Relaxed structures: R-3m PdCoO2(01-12) on I41/a CaWO4(112)

6 cells of PdCoO2(01-12) on 2 of CaWO4(112), with [20-2-1] along [11-1]; the film is strained by +0.0% and −4.1% in the plane and +1.8% along its normal. The learned potential PET-MAD placed the film on the substrate, for up to three pairs of terminations. DFT then relaxed up to 6 Å on each side of the interface, with the rest of the substrate held and the rest of the film rigid, and the same atoms of each slab alone.

The interface (24 Ca, 30 Co, 156 O, 30 Pd and 24 W atoms), relaxed in r2SCAN+rVV10:
264
Lattice="6.732 0 0 0 14.7692 0 0 0 44.8" pbc="T T F"
O 0.196 5.688 7.278
O 0.196 13.072 7.278
O 3.907 5.942 8.201
O 3.907 13.327 8.201
O 1.712 0.399 8.409
O 1.712 7.784 8.409
O 4.315 1.527 8.587
O 4.315 8.911 8.587
W 3.347 0.044 8.982
W 0.002 5.483 8.964
W 3.347 7.429 8.982
W 0.002 12.868 8.964
Ca 3.489 3.776 9.109
Ca 3.489 11.16 9.109
Ca 6.627 1.698 9.151
O 5.79 3.942 9.156
Ca 6.627 9.083 9.151
O 5.79 11.327 9.156
O 1.61 5.08 9.674
O 1.61 12.464 9.674
O 6.029 6.965 9.769
O 6.029 14.35 9.769
O 2.004 2.258 10.344
O 2.004 9.643 10.344
O 3.331 7.13 10.77
O 3.331 14.515 10.77
O 5.972 2.203 11.324
O 5.972 9.587 11.324
O 3.791 4.058 11.412
O 3.791 11.443 11.412
O 6.373 5.136 11.847
O 6.373 12.521 11.847
W 2.013 1.849 12.086
W 5.383 3.684 12.132
Ca 2.003 5.554 12.069
Ca 5.35 7.351 12.087
W 2.013 9.234 12.086
W 5.383 11.068 12.132
Ca 2.003 12.939 12.069
Ca 5.35 14.735 12.087
O 1.012 0.387 12.331
O 1.012 7.772 12.331
O 3.624 1.552 12.803
O 3.624 8.936 12.803
O 1.362 3.298 12.907
O 1.362 10.683 12.907
O 4.035 5.851 13.444
O 4.035 13.235 13.444
O 5.352 3.38 13.886
O 5.352 10.765 13.886
O 1.303 5.915 14.411
O 1.303 13.3 14.411
O 5.765 0.312 14.517
O 5.765 7.697 14.517
O 1.646 1.469 14.933
O 1.646 8.854 14.933
W 0.657 0 15.209
Ca 4.023 1.846 15.209
Ca 0.657 3.692 15.209
W 4.023 5.538 15.209
W 0.657 7.385 15.209
Ca 4.023 9.231 15.209
Ca 0.657 11.077 15.209
W 4.023 12.923 15.209
O 3.034 4.069 15.484
O 3.034 11.454 15.484
O 5.646 5.226 15.901
O 5.646 12.611 15.901
O 3.376 7.008 16.006
O 3.376 14.392 16.006
O 6.06 2.158 16.531
O 6.06 9.543 16.531
O 0.645 7.072 16.974
O 0.645 14.457 16.974
O 3.328 2.223 17.499
O 3.328 9.608 17.499
O 1.058 4.004 17.604
O 1.058 11.389 17.604
O 3.671 5.162 18.021
O 3.671 12.546 18.021
Ca 2.682 0 18.296
W 6.048 1.846 18.296
W 2.682 3.692 18.296
Ca 6.048 5.538 18.296
Ca 2.682 7.385 18.296
W 6.048 9.231 18.296
W 2.682 11.077 18.296
Ca 6.048 12.923 18.296
O 5.059 0.377 18.572
O 5.059 7.761 18.572
O 0.939 1.534 18.988
O 0.939 8.919 18.988
O 5.401 3.315 19.094
O 5.401 10.7 19.094
O 1.353 5.851 19.619
O 1.353 13.235 19.619
O 2.67 3.38 20.061
O 2.67 10.765 20.061
O 5.303 13.29 20.536
O 5.37 5.936 20.637
O 3.115 0.347 20.705
O 3.032 7.696 20.725
O 5.723 1.477 21.011
W 4.751 0.013 21.346
O 5.577 8.832 21.263
Ca 1.361 1.81 21.364
Ca 4.728 3.684 21.369
W 1.375 5.652 21.402
Ca 1.259 9.285 21.361
Ca 4.67 11.065 21.375
W 1.314 12.891 21.368
W 4.622 7.334 21.471
O 0.323 11.417 21.524
O 0.435 4.159 21.78
O 3.007 5.295 22.033
O 2.957 12.619 22.04
O 0.614 14.375 22.079
O 0.723 7.125 22.19
O 3.586 2.122 22.773
O 3.006 9.6 22.859
O 4.778 14.445 23.111
O 4.59 7.028 23.233
O 0.407 2.159 23.464
O 5.201 4.27 23.641
O 5.168 11.372 23.638
O 1.007 12.555 23.96
O 0.624 9.838 24.08
W 0.127 3.816 24.157
O 1.075 5.398 24.174
O 2.304 0.245 24.334
Ca 3.44 12.966 24.307
Ca 6.715 0.041 24.401
W 3.307 1.703 24.489
Ca 6.543 7.664 24.455
Ca 3.394 5.332 24.581
W 2.936 9.479 24.644
W 6.605 11.421 24.697
O 2.356 3.165 24.925
O 4.577 8.973 25.026
O 4.873 1.329 25.368
O 1.966 8.178 25.485
O 2.875 11.086 25.487
O 5.725 12.845 25.672
O 6.509 3.562 25.842
O 0.561 10.709 26.621
O 5.206 5.755 26.746
O 2.887 0.893 26.843
O 6.32 8.13 26.79
O 1.828 13.209 26.775
O 4.066 3.363 26.86
Co 4.497 1.642 27.348
Co 1.178 8.92 27.279
Co 2.235 11.463 27.297
Co 5.666 4.053 27.409
Co 0.009 6.496 27.45
Pd 3.457 6.494 27.422
Pd 4.59 8.919 27.434
Pd 5.572 11.404 27.448
Pd 0.086 13.946 27.436
Co 3.333 13.97 27.434
Pd 1.174 1.624 27.49
Pd 2.354 4.07 27.515
O 2.772 9.73 27.885
O 3.827 12.205 27.937
O 5.01 14.685 27.94
O 6.127 2.346 27.996
O 0.555 4.805 28.006
O 1.666 7.26 27.957
O 0.681 9.21 29.111
O 1.784 11.665 29.142
O 4.054 1.825 29.192
O 5.171 4.296 29.22
O 6.305 6.741 29.233
O 2.925 14.13 29.229
Co 2.292 9.959 29.717
Pd 5.667 9.966 29.735
Pd 1.17 0.105 29.775
Co 4.543 0.118 29.762
Pd 2.31 2.572 29.802
Co 5.659 2.576 29.779
Co 0.061 5.034 29.793
Pd 3.433 5.046 29.809
Co 1.183 7.508 29.761
Pd 4.551 7.502 29.781
Pd 0.049 12.411 29.777
Co 3.399 12.413 29.759
O 6.154 0.863 30.336
O 0.55 3.325 30.349
O 1.676 5.803 30.349
O 2.793 8.262 30.324
O 3.906 10.707 30.317
O 5.025 13.169 30.334
O 4.074 0.329 31.593
O 5.195 2.791 31.602
O 6.317 5.253 31.607
O 0.708 7.719 31.589
O 1.828 10.175 31.569
O 2.951 12.634 31.59
Pd 2.324 1.083 32.155
Co 5.689 1.082 32.157
Co 0.08 3.544 32.157
Pd 3.446 3.545 32.155
Co 1.202 6.005 32.157
Pd 4.568 6.006 32.155
Co 2.324 8.467 32.157
Pd 5.69 8.468 32.155
Pd 0.08 10.929 32.155
Co 3.446 10.928 32.157
Pd 1.202 13.391 32.155
Co 4.567 13.39 32.157
O 0.574 1.836 32.723
O 1.696 4.297 32.723
O 2.818 6.759 32.723
O 3.94 9.22 32.723
O 5.062 11.682 32.723
O 6.184 14.143 32.723
O 5.233 1.292 33.98
O 6.355 3.753 33.98
O 0.745 6.215 33.98
O 1.867 8.676 33.98
O 2.989 11.138 33.98
O 4.111 13.599 33.98
Pd 3.484 2.042 34.529
Pd 4.606 4.503 34.529
Pd 5.728 6.965 34.529
Pd 0.118 9.427 34.529
Pd 1.24 11.888 34.529
Pd 2.362 14.35 34.529
Co 0.113 2.048 34.557
Co 1.235 4.509 34.557
Co 2.357 6.971 34.557
Co 3.479 9.432 34.557
Co 4.601 11.894 34.557
Co 5.723 14.355 34.557
O 0.608 0.338 35.1
O 1.73 2.8 35.1
O 2.852 5.261 35.1
O 3.974 7.723 35.1
O 5.096 10.184 35.1
O 6.218 12.646 35.1
O 6.416 2.244 36.412
O 0.806 4.705 36.412
O 1.928 7.167 36.412
O 3.05 9.629 36.412
O 4.172 12.09 36.412
O 5.294 14.552 36.412
Co 0.252 0.504 36.903
Pd 3.493 0.554 36.885
Co 1.374 2.965 36.903
Pd 4.615 3.015 36.885
Co 2.496 5.427 36.903
Pd 5.737 5.477 36.885
Pd 0.127 7.938 36.885
Co 3.618 7.888 36.903
Co 4.74 10.35 36.903
Pd 1.249 10.4 36.885
Co 5.862 12.811 36.903
Pd 2.371 12.861 36.885
O 1.772 1.3 37.491
O 2.894 3.761 37.491
O 4.016 6.223 37.491
O 5.138 8.684 37.491
O 6.26 11.146 37.491
O 0.65 13.608 37.491

The strained slab of R-3m PdCoO2(01-12) alone (30 Co, 60 O and 30 Pd atoms), relaxed in r2SCAN+rVV10:
120
Lattice="6.732 0 0 0 14.7692 0 0 0 24" pbc="T T F"
O 2.879 0.846 6.694
O 4.001 3.308 6.694
O 5.123 5.769 6.694
O 6.245 8.231 6.694
O 0.635 10.693 6.695
O 1.757 13.155 6.694
Pd 1.158 1.592 7.277
Co 4.41 1.637 7.263
Pd 2.28 4.054 7.277
Co 5.532 4.099 7.263
Pd 3.402 6.515 7.277
Co 6.654 6.56 7.263
Co 1.044 9.022 7.263
Pd 4.524 8.977 7.277
Pd 5.646 11.438 7.277
Co 2.166 11.484 7.263
Pd 0.036 13.9 7.277
Co 3.288 13.945 7.263
O 6.095 2.359 7.767
O 0.485 4.822 7.767
O 1.607 7.282 7.767
O 2.729 9.745 7.767
O 3.851 12.206 7.767
O 4.973 14.668 7.767
O 4.044 1.806 9.068
O 5.166 4.267 9.068
O 6.288 6.729 9.068
O 0.678 9.191 9.068
O 1.8 11.652 9.068
O 2.922 14.114 9.068
Pd 1.172 0.098 9.622
Co 4.542 0.096 9.604
Pd 2.294 2.56 9.622
Co 5.663 2.558 9.604
Co 0.054 5.019 9.604
Pd 3.416 5.021 9.622
Co 1.175 7.481 9.604
Pd 4.538 7.483 9.622
Co 2.297 9.942 9.604
Pd 5.66 9.944 9.622
Pd 0.05 12.406 9.622
Co 3.42 12.404 9.604
O 6.157 0.85 10.174
O 0.547 3.311 10.174
O 1.669 5.773 10.174
O 2.791 8.234 10.174
O 3.913 10.696 10.174
O 5.035 13.157 10.174
O 4.083 0.306 11.44
O 5.205 2.768 11.44
O 6.327 5.229 11.44
O 0.717 7.691 11.44
O 1.839 10.152 11.44
O 2.961 12.614 11.44
Pd 2.332 1.061 11.999
Co 5.698 1.06 12.001
Co 0.088 3.521 12.001
Pd 3.454 3.522 11.999
Co 1.21 5.983 12.001
Pd 4.576 5.984 11.999
Co 2.332 8.444 12.001
Pd 5.698 8.445 11.999
Pd 0.088 10.907 11.999
Co 3.454 10.906 12.001
Pd 1.21 13.368 11.999
Co 4.576 13.367 12.001
O 0.582 1.813 12.568
O 1.704 4.275 12.568
O 2.826 6.736 12.568
O 3.948 9.198 12.568
O 5.07 11.659 12.568
O 6.192 14.121 12.568
O 5.242 1.269 13.825
O 6.364 3.731 13.825
O 0.753 6.192 13.825
O 1.876 8.654 13.825
O 2.998 11.116 13.825
O 4.12 13.577 13.825
Co 0.121 2.025 14.401
Pd 3.493 2.02 14.373
Co 1.243 4.487 14.401
Pd 4.615 4.481 14.373
Co 2.365 6.948 14.401
Pd 5.737 6.943 14.373
Pd 0.127 9.404 14.373
Co 3.487 9.41 14.401
Pd 1.249 11.866 14.373
Co 4.609 11.872 14.401
Pd 2.37 14.327 14.373
Co 5.731 14.333 14.401
O 0.617 0.316 14.944
O 1.738 2.777 14.944
O 2.861 5.239 14.944
O 3.982 7.7 14.944
O 5.105 10.162 14.944
O 6.227 12.623 14.944
O 6.425 2.222 16.256
O 0.815 4.683 16.256
O 1.937 7.145 16.256
O 3.059 9.606 16.256
O 4.181 12.068 16.256
O 5.303 14.529 16.256
Co 0.261 0.481 16.748
Pd 3.501 0.531 16.729
Co 1.383 2.943 16.748
Pd 4.623 2.993 16.729
Co 2.505 5.404 16.748
Pd 5.745 5.454 16.729
Pd 0.135 7.916 16.729
Co 3.627 7.866 16.748
Co 4.749 10.327 16.748
Pd 1.257 10.377 16.729
Pd 2.379 12.839 16.729
Co 5.871 12.789 16.748
O 1.781 1.278 17.335
O 2.903 3.739 17.335
O 4.025 6.201 17.335
O 5.147 8.662 17.335
O 6.269 11.124 17.335
O 0.659 13.585 17.335
